Relaxed structures from a DFT study of Sb on B's site in Al7BN8 (Cm)

They can include metastable forms and reference structures, such as a clean host or a free molecule. Learned potentials proposed many of the starting structures, and made any amorphous part.

A periodic cell (Al42B5N48Sb, charge +2), relaxed in r2SCAN:
96
Lattice="9.7657 0 0.0055 4.8829 -9.1373 0.0027 -0.0177 0 -10.5579" pbc="T T T"
Al 5.002 -6.081 -10.546
N 12.903 -6.098 -10.54
Al 9.885 -3.057 -10.543
N 8.02 -3.04 -10.542
N 3.118 -0.001 -10.508
Al 5.004 0 -10.547
Al 7.356 -7.578 -9.758
Al 2.473 -1.561 -9.761
N 10.384 -7.583 -9.673
Al 12.249 -7.589 -9.69
Al 2.485 -4.628 -9.654
Al 7.367 -4.511 -9.651
N 5.501 -1.554 -9.677
Al 7.366 -1.549 -9.693
N 5.487 -7.635 -9.624
N 10.372 -4.592 -9.624
N 5.49 -4.544 -9.627
N 10.371 -1.502 -9.621
Al 9.967 -7.55 -7.895
Al 4.827 -7.541 -7.895
N 8.026 -7.479 -7.945
Al 4.947 -4.596 -7.86
Al 9.83 -4.541 -7.857
N 3.144 -1.661 -7.948
Al 5.085 -1.587 -7.898
Al 9.71 -1.595 -7.893
N 12.713 -7.497 -7.806
N 3.037 -4.751 -7.803
N 7.92 -4.388 -7.8
N 7.831 -1.641 -7.81
N 5.537 -6.114 -6.996
N 10.59 -6.052 -6.991
B 12.206 -6.083 -6.987
Al 7.365 -5.963 -6.969
Al 2.482 -3.176 -6.973
N 5.708 -3.084 -6.994
B 7.323 -3.057 -6.989
N 10.42 -3.022 -6.994
N 0.536 0.001 -7.011
Sb 2.536 -0.001 -7.016
N 5.427 0 -6.988
Al 7.326 -0.001 -6.975
N 12.75 -6.094 -5.401
N 7.867 -3.045 -5.404
Al 4.878 -6.095 -5.27
N 8.005 -6.102 -5.255
N 3.122 -3.036 -5.259
Al 9.76 -3.043 -5.267
Al 9.889 -6.078 -5.241
Al 5.006 -3.059 -5.244
Al 0.006 0 -5.175
Al 4.993 0 -5.176
N 7.928 -0.001 -5.24
N 3.076 -0.001 -5.101
Al 2.498 -4.55 -4.361
N 5.501 -4.605 -4.361
Al 7.381 -4.588 -4.357
N 10.384 -4.532 -4.358
N 5.491 -7.6 -4.35
N 10.391 -7.603 -4.328
Al 12.256 -7.619 -4.336
Al 2.48 -1.626 -4.25
N 5.509 -1.533 -4.33
Al 7.374 -1.52 -4.339
N 10.374 -1.537 -4.347
Al 7.363 -7.513 -4.247
Al 4.955 -7.623 -2.556
Al 4.966 -4.563 -2.582
Al 9.848 -4.574 -2.579
Al 4.973 -1.548 -2.553
Al 9.838 -1.514 -2.553
N 12.813 -7.742 -2.512
Al 9.856 -7.589 -2.55
N 7.939 -7.47 -2.465
N 7.932 -4.693 -2.529
N 3.05 -4.446 -2.532
N 3.055 -1.67 -2.469
N 7.931 -1.397 -2.514
N 5.718 -6.089 -1.735
B 7.352 -6.064 -1.713
N 10.444 -6.074 -1.712
Al 12.279 -6.087 -1.705
B 2.469 -3.075 -1.716
N 5.561 -3.062 -1.715
Al 7.396 -3.052 -1.708
N 10.601 -3.047 -1.732
N 0.676 0.001 -1.71
Al 2.512 -0.001 -1.695
N 5.713 0.001 -1.739
B 7.348 -0.001 -1.726
N 7.877 -6.046 -0.144
N 2.994 -3.094 -0.147
N 7.881 -0.001 -0.131
Al 9.778 -6.072 -0.011
Al 4.895 -3.066 -0.014
Al 0.007 0 -0.002

A periodic cell (Al42B5N48Sb), relaxed in r2SCAN:
96
Lattice="9.7657 0 0.0055 4.8829 -9.1373 0.0027 -0.0177 0 -10.5579" pbc="T T T"
Al 4.911 -9.12 -10.534
Al 9.909 -9.126 -10.534
Al 5.008 -6.062 -10.525
N 12.907 -6.069 -10.525
Al 4.843 -3.025 -10.518
N 8.056 -3.037 -10.534
Al 9.923 -3.045 -10.541
N 3.133 -0.013 -10.484
Al 7.378 -7.571 -9.707
N 10.388 -7.567 -9.667
Al 12.253 -7.568 -9.671
Al 2.536 -1.64 -9.746
N 5.604 -1.514 -9.719
Al 7.428 -1.528 -9.688
N 5.497 -7.612 -9.605
Al 2.537 -4.555 -9.612
N 10.405 -4.573 -9.614
N 5.497 -4.528 -9.619
Al 7.375 -4.495 -9.625
N 10.409 -1.492 -9.606
N 3.45 -2.408 -8.352
Al 5.079 -1.68 -7.96
Al 9.912 -7.569 -7.887
Al 4.811 -7.51 -7.866
N 8.009 -7.394 -7.922
Al 4.877 -4.517 -7.86
Al 9.75 -1.549 -7.86
N 12.69 -7.537 -7.8
Al 9.855 -4.544 -7.845
N 7.951 -4.364 -7.781
N 7.872 -1.647 -7.802
N 2.99 -4.913 -7.745
Sb 2.524 -0.08 -7.095
N 5.331 -9.062 -6.971
N 5.516 -6.057 -6.993
N 10.567 -6.088 -6.976
B 12.19 -6.144 -6.991
Al 7.351 -5.936 -6.966
Al 2.529 -3.24 -7.037
N 5.789 -3.089 -6.964
B 7.359 -3.058 -6.98
N 10.456 -3.01 -6.991
N 5.411 -0.052 -7.015
Al 7.325 -0.03 -6.972
N 12.747 -6.119 -5.371
N 7.905 -3.029 -5.37
Al 4.873 -6.076 -5.266
N 3.132 -3.026 -5.29
Al 5.021 -3.042 -5.254
Al 9.789 -3.024 -5.266
Al 4.873 -9.104 -5.175
Al 9.832 -9.135 -5.195
N 12.785 -9.133 -5.213
N 7.99 -6.074 -5.236
Al 9.871 -6.079 -5.24
N 7.938 -9.078 -5.078
Al 2.504 -4.549 -4.391
N 10.389 -4.53 -4.363
N 10.378 -1.51 -4.35
N 5.48 -7.574 -4.326
N 10.377 -7.604 -4.324
Al 12.241 -7.618 -4.319
N 5.505 -4.583 -4.346
Al 7.383 -4.566 -4.345
Al 2.494 -1.577 -4.298
N 5.507 -1.52 -4.325
Al 7.371 -1.511 -4.326
Al 7.358 -7.505 -4.242
Al 9.846 -4.561 -2.585
N 3.051 -4.455 -2.578
Al 4.965 -4.543 -2.569
Al 9.845 -1.498 -2.559
N 12.813 -7.732 -2.493
Al 4.957 -7.606 -2.539
Al 9.849 -7.577 -2.546
N 7.932 -4.676 -2.517
N 3.053 -1.653 -2.509
Al 4.97 -1.539 -2.548
N 7.936 -1.382 -2.499
N 7.933 -7.446 -2.442
B 2.479 -3.074 -1.763
N 10.588 -3.036 -1.759
N 5.571 -9.125 -1.699
N 10.6 -9.118 -1.735
B 12.248 -9.117 -1.709
N 5.718 -6.072 -1.717
B 7.361 -6.057 -1.69
N 10.445 -6.059 -1.708
Al 12.284 -6.062 -1.693
N 5.559 -3.046 -1.691
Al 7.396 -3.037 -1.684
Al 2.526 -0.002 -1.681
N 2.973 -3.104 -0.297
N 12.805 -9.108 -0.125
N 7.887 -6.036 -0.13
Al 9.793 -6.051 0.006

A periodic cell (Al42B5N48Sb, charge -2), relaxed in r2SCAN:
96
Lattice="9.7657 0 0.0055 4.8829 -9.1373 0.0027 -0.0177 0 -10.5579" pbc="T T T"
Al 4.986 -6.057 -10.541
N 12.881 -6.087 -10.527
Al 4.804 -3.011 -10.51
N 8.022 -3.044 -10.538
Al 7.371 -7.616 -9.767
N 5.477 -7.616 -9.652
N 10.382 -7.589 -9.681
Al 12.239 -7.591 -9.686
Al 2.519 -1.544 -9.658
N 5.588 -1.499 -9.711
Al 7.415 -1.529 -9.698
N 10.356 -1.515 -9.66
Al 2.496 -4.58 -9.618
N 10.367 -4.599 -9.626
N 5.473 -4.524 -9.627
Al 7.351 -4.503 -9.625
N 3.486 -2.415 -8.305
N 8.03 -7.31 -8.035
Al 9.893 -7.577 -7.893
Al 4.783 -7.51 -7.911
Al 4.848 -4.485 -7.877
Al 9.838 -4.549 -7.857
Al 5.09 -1.655 -7.93
Al 9.728 -1.543 -7.908
N 12.662 -7.531 -7.814
N 2.966 -4.91 -7.756
N 7.939 -4.36 -7.783
N 7.843 -1.654 -7.81
Sb 2.457 -0.048 -7.244
N 5.217 -9.068 -7.045
N 5.503 -6.055 -7.03
N 10.562 -6.085 -6.991
B 12.177 -6.143 -7.01
Al 7.347 -5.959 -6.992
Al 2.528 -3.232 -7.025
N 5.795 -3.095 -6.965
B 7.358 -3.065 -6.99
N 10.451 -3.003 -7.021
N 5.396 -0.038 -6.962
Al 7.322 -0.027 -6.957
N 12.763 -6.122 -5.391
N 7.925 -3.046 -5.387
Al 4.885 -6.086 -5.294
N 7.996 -6.098 -5.257
Al 9.881 -6.089 -5.255
Al 5.032 -3.056 -5.258
N 3.14 -3.048 -5.279
Al 9.802 -3.031 -5.288
Al 4.918 -9.116 -5.225
N 7.936 -0.007 -5.214
Al 4.885 -0.011 -5.095
N 5.495 -7.582 -4.361
Al 2.512 -4.573 -4.378
N 5.509 -4.601 -4.355
Al 7.39 -4.579 -4.356
N 10.393 -4.536 -4.375
N 10.393 -1.525 -4.374
N 10.437 -7.573 -4.345
Al 12.269 -7.626 -4.332
N 5.566 -1.574 -4.334
Al 7.399 -1.526 -4.335
N 8.187 -9.132 -4.158
Al 7.377 -7.52 -4.209
Al 2.511 -1.619 -4.229
Al 4.98 -7.606 -2.565
Al 9.781 -7.602 -2.603
Al 9.831 -4.581 -2.591
N 3.046 -4.53 -2.567
Al 4.948 -4.544 -2.571
Al 4.905 -1.546 -2.592
Al 9.864 -1.52 -2.574
N 12.831 -7.752 -2.503
N 7.924 -4.621 -2.536
N 7.952 -1.386 -2.507
N 7.888 -7.28 -2.4
N 3.006 -1.862 -2.434
Al 2.591 -0.015 -1.896
N 5.604 -9.134 -1.759
N 10.6 -9.13 -1.773
N 10.561 -3.076 -1.752
B 12.248 -9.129 -1.743
N 5.689 -6.054 -1.721
N 10.425 -6.092 -1.723
Al 12.266 -6.109 -1.703
B 7.35 -6.033 -1.678
B 2.464 -3.1 -1.7
N 5.534 -3.039 -1.688
Al 7.372 -3.019 -1.694
N 2.933 -3.121 -0.218
N 12.806 -9.119 -0.148
N 7.858 -6.011 -0.13
N 3.16 -0.015 -0.074
Al 4.942 -9.133 -0.034
Al 9.91 -9.132 -0.023
Al 9.758 -6.079 -0.011
Al 9.912 -3.066 0.002

A periodic cell (Al42B5N48Sb, charge -4), relaxed in r2SCAN:
96
Lattice="9.7657 0 0.0055 4.8829 -9.1373 0.0027 -0.0177 0 -10.5579" pbc="T T T"
Al 5.016 -6.057 -10.532
Al 9.676 -6.117 -10.46
N 12.908 -6.07 -10.501
N 8.025 -3.07 -10.503
Al 9.899 -3.081 -10.527
Al 4.796 -3.023 -10.467
Al 7.411 -7.588 -9.701
N 10.478 -7.637 -9.702
Al 12.3 -7.594 -9.668
Al 2.53 -1.552 -9.704
N 5.594 -1.502 -9.704
Al 7.415 -1.547 -9.671
N 5.498 -7.619 -9.635
Al 2.508 -4.556 -9.571
Al 7.393 -4.588 -9.566
N 10.379 -4.6 -9.602
N 5.496 -4.537 -9.606
N 10.381 -1.518 -9.631
N 8.371 -6.669 -8.41
N 3.484 -2.457 -8.401
Al 4.836 -7.545 -7.877
Al 9.912 -7.517 -7.928
Al 9.744 -4.65 -7.853
Al 4.862 -4.487 -7.858
Al 5.029 -1.62 -7.93
Al 9.718 -1.594 -7.874
N 12.7 -7.513 -7.793
N 7.816 -1.625 -7.797
N 2.989 -4.875 -7.71
N 7.873 -4.264 -7.702
Sb 7.253 -9.132 -7.016
N 5.523 -6.06 -7.018
B 12.206 -6.116 -6.98
Al 7.385 -6.011 -7.027
Al 2.503 -3.132 -7.029
N 10.406 -3.076 -7.013
B 7.323 -3.025 -6.981
N 0.222 0 -7.015
N 5.363 0.001 -6.958
N 10.63 -6.09 -6.944
N 5.747 -3.048 -6.948
Al 7.321 -0.001 -6.947
N 7.903 -3.013 -5.351
Al 4.899 -6.09 -5.284
N 8.019 -6.061 -5.261
N 12.788 -6.122 -5.349
N 3.136 -3.074 -5.263
Al 9.781 -3.048 -5.28
Al 9.894 -6.082 -5.241
Al 5.011 -3.055 -5.246
Al -0.005 0 -5.207
N 7.893 0 -5.179
Al 4.897 0 -5.077
N 5.48 -7.598 -4.355
Al 2.506 -4.574 -4.366
Al 7.388 -4.563 -4.364
N 10.363 -1.539 -4.351
N 10.438 -7.561 -4.315
Al 12.268 -7.612 -4.297
Al 7.382 -7.544 -4.3
N 5.508 -4.598 -4.347
N 10.391 -4.538 -4.341
Al 2.498 -1.593 -4.302
N 5.555 -1.576 -4.318
Al 7.385 -1.525 -4.299
N 3.354 -0.001 -4.065
Al 4.983 -7.605 -2.557
Al 9.756 -7.595 -2.582
N 7.907 -4.601 -2.551
Al 9.812 -4.598 -2.558
N 3.027 -4.539 -2.554
Al 4.93 -4.541 -2.563
Al 4.872 -1.543 -2.586
Al 9.867 -1.532 -2.553
N 12.831 -7.752 -2.473
N 7.859 -7.259 -2.46
N 2.976 -1.88 -2.463
N 7.949 -1.388 -2.474
Al 2.599 0 -1.936
N 0.726 0.001 -1.753
N 5.72 0 -1.77
N 10.402 -6.101 -1.665
Al 12.246 -6.11 -1.659
N 5.657 -6.05 -1.737
B 7.341 -6.022 -1.716
B 2.457 -3.116 -1.717
N 10.541 -3.087 -1.732
N 5.518 -3.037 -1.67
Al 7.362 -3.031 -1.661
B 7.371 -0.004 -1.724
N 7.81 -6.012 -0.247
N 2.928 -3.129 -0.247
N 3.169 -0.001 -0.08
N 7.958 -0.002 -0.133
Al 0.089 -0.001 -0.016
Al 5.048 -0.001 -0.022

A periodic cell (Al42B5N48Sb, charge -3, atomic moments summing to 0.5 μB), relaxed in r2SCAN:
96
Lattice="9.7657 0 0.0055 4.8829 -9.1373 0.0027 -0.0177 0 -10.5579" pbc="T T T"
Al 4.998 -6.059 -10.539
Al 9.726 -6.101 -10.547
N 12.894 -6.079 -10.523
N 8.023 -3.053 -10.531
Al 9.896 -3.077 -10.547
Al 4.793 -3.015 -10.491
Al 7.391 -7.606 -9.745
N 10.439 -7.609 -9.709
Al 12.274 -7.594 -9.687
Al 2.522 -1.544 -9.675
N 5.592 -1.5 -9.715
Al 7.414 -1.536 -9.694
N 5.483 -7.621 -9.65
Al 2.499 -4.574 -9.6
N 10.365 -4.61 -9.618
N 5.483 -4.53 -9.624
Al 7.365 -4.529 -9.613
N 10.367 -1.521 -9.65
N 3.491 -2.433 -8.359
N 8.195 -7.052 -8.201
Al 9.918 -7.551 -7.92
Al 4.807 -7.532 -7.898
Al 9.808 -4.589 -7.851
Al 4.854 -4.492 -7.873
Al 5.067 -1.637 -7.935
Al 9.717 -1.575 -7.899
N 12.678 -7.524 -7.81
N 7.914 -4.321 -7.759
N 7.825 -1.648 -7.814
N 2.977 -4.889 -7.739
Sb 2.383 -0.01 -7.118
N 5.122 -9.119 -7.027
N 5.512 -6.063 -7.027
N 10.602 -6.085 -6.974
B 12.193 -6.127 -7
Al 7.367 -5.981 -7.013
Al 2.518 -3.174 -7.031
N 5.774 -3.081 -6.964
B 7.343 -3.054 -6.998
N 10.428 -3.04 -7.02
N 5.383 -0.025 -6.963
Al 7.324 -0.021 -6.955
N 12.777 -6.125 -5.377
N 7.915 -3.036 -5.379
Al 4.894 -6.092 -5.293
N 8.008 -6.08 -5.261
Al 9.886 -6.089 -5.258
N 3.142 -3.064 -5.275
Al 5.026 -3.06 -5.258
Al 9.792 -3.041 -5.287
Al 4.89 -9.13 -5.212
N 7.908 -0.008 -5.197
Al 4.895 -0.01 -5.092
N 5.485 -7.594 -4.36
Al 2.512 -4.577 -4.378
N 5.51 -4.604 -4.354
Al 7.389 -4.576 -4.363
N 10.395 -4.54 -4.368
N 10.379 -1.536 -4.365
N 10.437 -7.569 -4.338
Al 12.268 -7.62 -4.319
Al 7.378 -7.541 -4.267
Al 2.506 -1.613 -4.263
N 5.56 -1.581 -4.33
Al 7.39 -1.531 -4.323
N 3.338 -0.004 -4.102
Al 4.985 -7.608 -2.563
Al 9.766 -7.605 -2.604
Al 9.823 -4.59 -2.586
N 3.039 -4.537 -2.565
Al 4.941 -4.544 -2.57
Al 4.886 -1.547 -2.593
Al 9.865 -1.529 -2.567
N 12.832 -7.755 -2.493
N 7.917 -4.613 -2.545
N 7.951 -1.39 -2.498
N 7.874 -7.272 -2.435
N 2.989 -1.877 -2.449
Al 2.597 -0.011 -1.92
N 10.601 -9.136 -1.777
N 0.725 -0.002 -1.763
B 12.252 -9.136 -1.739
N 5.677 -6.053 -1.729
N 10.418 -6.098 -1.714
Al 12.259 -6.112 -1.692
B 7.351 -6.028 -1.698
B 2.459 -3.111 -1.71
N 10.55 -3.086 -1.746
N 5.524 -3.039 -1.682
Al 7.365 -3.023 -1.686
N 7.845 -6.009 -0.185
N 2.924 -3.128 -0.233
N 12.826 -9.131 -0.147
N 3.163 -0.014 -0.08
Al 9.92 -9.135 -0.027
Al 0.076 -0.002 -0.032

A periodic cell (Al42B5N48Sb, charge -1, atomic moments summing to 0.5 μB), relaxed in r2SCAN:
96
Lattice="9.7657 0 0.0055 4.8829 -9.1373 0.0027 -0.0177 0 -10.5579" pbc="T T T"
Al 4.904 -9.119 -10.548
Al 9.912 -9.121 -10.548
Al 5.005 -6.053 -10.527
Al 9.765 -6.059 -10.547
N 12.901 -6.056 -10.516
Al 4.816 -3.01 -10.494
N 8.043 -3.046 -10.531
N 3.152 -0.004 -10.547
Al 7.377 -7.6 -9.7
N 10.394 -7.57 -9.665
Al 12.255 -7.564 -9.669
Al 2.518 -1.58 -9.709
N 5.604 -1.501 -9.711
Al 7.427 -1.529 -9.69
N 5.486 -7.608 -9.622
N 10.4 -4.578 -9.614
Al 2.535 -4.531 -9.601
N 5.492 -4.523 -9.617
Al 7.369 -4.507 -9.62
N 10.367 -1.505 -9.635
N 3.477 -2.44 -8.362
Al 9.911 -7.573 -7.879
Al 4.815 -7.518 -7.874
N 8.034 -7.376 -7.942
Al 4.865 -4.503 -7.861
Al 5.095 -1.671 -7.943
Al 9.732 -1.555 -7.878
N 12.69 -7.532 -7.8
Al 9.854 -4.553 -7.845
N 7.948 -4.37 -7.776
N 7.858 -1.657 -7.803
N 2.984 -4.912 -7.737
Sb 2.478 -0.123 -7.266
N 5.297 -9.08 -7.001
N 5.515 -6.054 -7.003
N 10.574 -6.089 -6.972
B 12.191 -6.146 -6.985
Al 7.357 -5.96 -6.967
Al 2.537 -3.23 -7.024
N 5.792 -3.093 -6.955
B 7.361 -3.064 -6.978
N 10.458 -3.01 -7.002
N 5.43 -0.048 -7.001
Al 7.342 -0.029 -6.962
N 12.757 -6.115 -5.368
N 7.914 -3.032 -5.371
Al 4.88 -6.077 -5.271
N 3.138 -3.038 -5.278
Al 9.796 -3.023 -5.271
Al 4.912 -9.108 -5.194
Al 9.806 -9.132 -5.172
N 12.811 -9.134 -5.206
N 7.993 -6.07 -5.233
Al 9.873 -6.085 -5.239
Al 5.023 -3.04 -5.245
N 7.994 -9.081 -4.891
Al 2.508 -4.552 -4.382
N 10.391 -4.531 -4.365
N 10.378 -1.518 -4.351
N 5.479 -7.569 -4.329
N 10.407 -7.591 -4.322
Al 12.26 -7.62 -4.32
N 5.507 -4.584 -4.341
Al 7.385 -4.567 -4.346
Al 2.504 -1.563 -4.301
N 5.531 -1.529 -4.321
Al 7.386 -1.51 -4.327
Al 7.367 -7.515 -4.242
Al 9.841 -7.572 -2.558
Al 9.841 -4.562 -2.586
N 3.049 -4.462 -2.568
Al 4.961 -4.54 -2.563
Al 4.959 -1.544 -2.556
Al 9.848 -1.502 -2.564
N 12.817 -7.729 -2.487
Al 4.96 -7.601 -2.546
N 7.929 -4.665 -2.516
N 3.042 -1.689 -2.501
N 7.938 -1.383 -2.494
N 7.925 -7.408 -2.435
B 2.476 -3.061 -1.753
N 10.58 -3.042 -1.762
N 5.572 -9.124 -1.713
N 10.602 -9.117 -1.748
B 12.244 -9.116 -1.714
N 5.714 -6.067 -1.717
B 7.363 -6.06 -1.684
N 10.442 -6.059 -1.705
Al 12.282 -6.063 -1.686
N 5.547 -3.043 -1.675
Al 7.386 -3.035 -1.68
Al 2.531 0.001 -1.722
N 2.95 -3.083 -0.279
N 12.8 -9.105 -0.129
N 7.879 -6.039 -0.125
Al 9.931 -3.056 0.007

A periodic cell (Al42B5N48Sb, charge +1, atomic moments summing to 0.7 μB), relaxed in r2SCAN:
96
Lattice="9.7657 0 0.0055 4.8829 -9.1373 0.0027 -0.0177 0 -10.5579" pbc="T T T"
Al 5.005 -6.078 -10.543
N 12.906 -6.094 -10.537
Al 9.889 -3.059 -10.539
N 8.023 -3.043 -10.539
Al 0.002 0 -10.55
N 3.116 0 -10.505
Al 5.004 0.001 -10.543
Al 7.368 -7.562 -9.74
N 10.402 -7.585 -9.685
Al 12.257 -7.59 -9.688
Al 2.486 -1.577 -9.742
N 5.519 -1.551 -9.688
Al 7.373 -1.548 -9.691
N 5.488 -7.628 -9.619
Al 2.487 -4.624 -9.645
N 10.371 -4.597 -9.619
N 5.488 -4.54 -9.623
Al 7.37 -4.515 -9.642
N 10.371 -1.508 -9.616
N 8.074 -7.329 -8.006
N 3.193 -1.811 -8.009
Al 4.828 -7.554 -7.878
Al 9.955 -7.535 -7.905
Al 4.94 -4.589 -7.853
Al 5.072 -1.602 -7.908
Al 9.711 -1.583 -7.875
N 12.708 -7.496 -7.809
N 3.034 -4.784 -7.794
Al 9.824 -4.548 -7.849
N 7.917 -4.356 -7.791
N 7.825 -1.643 -7.812
Sb 2.554 0 -7.071
N 5.352 -9.135 -6.993
N 5.536 -6.109 -6.994
N 10.602 -6.053 -6.984
B 12.209 -6.091 -6.99
Al 7.371 -5.948 -6.981
Al 2.489 -3.192 -6.984
N 5.719 -3.084 -6.988
B 7.326 -3.05 -6.992
N 10.419 -3.028 -6.99
N 5.435 0 -6.997
Al 7.342 -0.002 -6.972
N 12.756 -6.1 -5.394
N 7.873 -3.038 -5.397
Al 4.881 -6.097 -5.269
N 7.998 -6.097 -5.254
N 3.117 -3.041 -5.257
Al 9.764 -3.04 -5.265
Al 9.883 -6.083 -5.245
Al 5.001 -3.055 -5.248
Al 0.001 0 -5.182
Al 4.968 0 -5.182
N 7.914 -0.001 -5.222
N 3.073 0 -5.063
Al 2.498 -4.555 -4.365
N 5.501 -4.601 -4.36
Al 7.38 -4.583 -4.362
N 10.384 -4.536 -4.357
N 5.486 -7.599 -4.342
N 10.39 -7.603 -4.327
Al 12.251 -7.619 -4.332
Al 7.365 -7.53 -4.256
Al 2.482 -1.608 -4.259
N 5.508 -1.534 -4.33
Al 7.369 -1.52 -4.334
N 10.369 -1.537 -4.339
Al 4.952 -7.622 -2.554
Al 9.846 -7.589 -2.554
Al 4.96 -4.563 -2.583
Al 9.842 -4.573 -2.581
Al 4.964 -1.549 -2.557
Al 9.836 -1.515 -2.551
N 12.809 -7.744 -2.504
N 7.929 -7.458 -2.463
N 7.927 -4.687 -2.534
N 3.045 -4.453 -2.538
N 3.046 -1.681 -2.466
N 7.928 -1.396 -2.506
N 5.714 -6.085 -1.736
B 7.355 -6.063 -1.711
N 10.441 -6.074 -1.714
Al 12.278 -6.087 -1.701
B 2.473 -3.077 -1.714
N 5.558 -3.062 -1.716
Al 7.395 -3.052 -1.703
N 10.597 -3.051 -1.732
N 0.676 0.001 -1.708
Al 2.513 -0.001 -1.694
N 5.708 0.001 -1.741
B 7.349 -0.001 -1.719
N 7.873 -6.039 -0.162
N 2.989 -3.1 -0.165
N 7.894 -0.001 -0.13
Al 9.774 -6.077 -0.008
Al 4.89 -3.06 -0.01

A periodic cell (Al42B5N48Sb, charge -1, atomic moments summing to 0.5 μB), relaxed in r2SCAN:
96
Lattice="9.7657 0 0.0055 4.8829 -9.1373 0.0027 -0.0177 0 -10.5579" pbc="T T T"
Al 4.986 -6.057 -10.541
N 12.884 -6.085 -10.53
Al 9.87 -3.058 -10.54
N 8.003 -3.032 -10.532
Al 7.362 -7.579 -9.745
N 10.397 -7.587 -9.683
Al 12.246 -7.585 -9.683
Al 2.481 -1.543 -9.74
N 5.526 -1.525 -9.692
Al 7.369 -1.53 -9.688
N 5.468 -7.61 -9.642
Al 2.472 -4.612 -9.629
N 10.354 -4.593 -9.616
N 5.467 -4.52 -9.617
Al 7.352 -4.501 -9.624
N 10.35 -1.505 -9.639
N 8.093 -7.248 -8.062
N 3.247 -1.93 -8.092
Al 4.796 -7.541 -7.899
Al 9.931 -7.534 -7.892
Al 5.06 -1.595 -7.901
Al 9.684 -1.567 -7.896
N 12.679 -7.48 -7.807
N 3.016 -4.796 -7.779
Al 4.922 -4.572 -7.847
Al 9.812 -4.54 -7.846
N 7.906 -4.338 -7.776
N 7.8 -1.64 -7.81
Sb 2.485 -0.004 -7.166
N 5.205 -9.118 -7.038
N 10.295 -9.132 -6.951
N 5.531 -6.101 -7.008
B 12.199 -6.08 -6.999
Al 7.374 -5.956 -6.984
N 10.594 -6.04 -6.983
Al 2.497 -3.171 -6.991
N 5.724 -3.082 -6.983
B 7.321 -3.045 -6.994
N 10.418 -3.01 -7.006
Al 12.212 -9.129 -6.949
N 12.771 -6.086 -5.393
N 7.892 -3.034 -5.395
Al 4.891 -6.088 -5.277
N 3.123 -3.028 -5.254
Al 9.777 -3.027 -5.275
Al 4.905 -9.126 -5.208
N 12.811 -9.128 -5.204
N 8.002 -6.091 -5.248
Al 9.889 -6.074 -5.244
Al 5.009 -3.043 -5.246
Al 9.798 -9.129 -5.091
N 5.491 -7.585 -4.352
N 5.504 -4.594 -4.359
Al 7.385 -4.572 -4.357
Al 2.503 -4.547 -4.362
N 10.387 -4.522 -4.357
N 10.376 -1.529 -4.35
N 8.148 -9.126 -4.331
N 10.441 -7.556 -4.326
Al 12.273 -7.606 -4.33
N 5.56 -1.561 -4.327
Al 7.392 -1.513 -4.331
Al 7.38 -7.514 -4.197
Al 2.498 -1.603 -4.204
Al 4.968 -7.605 -2.558
Al 9.801 -7.583 -2.584
Al 9.835 -4.569 -2.577
Al 4.952 -4.546 -2.579
Al 4.919 -1.534 -2.585
Al 9.854 -1.51 -2.555
N 12.824 -7.74 -2.496
N 7.925 -4.629 -2.533
N 3.044 -4.491 -2.538
N 7.944 -1.379 -2.498
N 7.899 -7.312 -2.395
N 3.015 -1.805 -2.402
Al 7.443 -9.129 -1.814
N 10.588 -9.126 -1.758
N 5.585 -9.125 -1.732
B 12.239 -9.127 -1.732
N 5.689 -6.054 -1.724
N 10.426 -6.076 -1.707
Al 12.263 -6.097 -1.699
B 7.354 -6.032 -1.68
B 2.472 -3.086 -1.683
N 10.571 -3.061 -1.723
N 5.543 -3.039 -1.707
Al 7.379 -3.021 -1.7
N 2.964 -3.115 -0.156
N 12.783 -9.125 -0.133
N 7.85 -6.002 -0.14
Al 4.916 -9.127 -0.014
N 8.024 -9.129 -0.023
Al 9.898 -9.127 -0.005
Al 9.749 -6.078 0
Al 4.862 -3.033 0.001
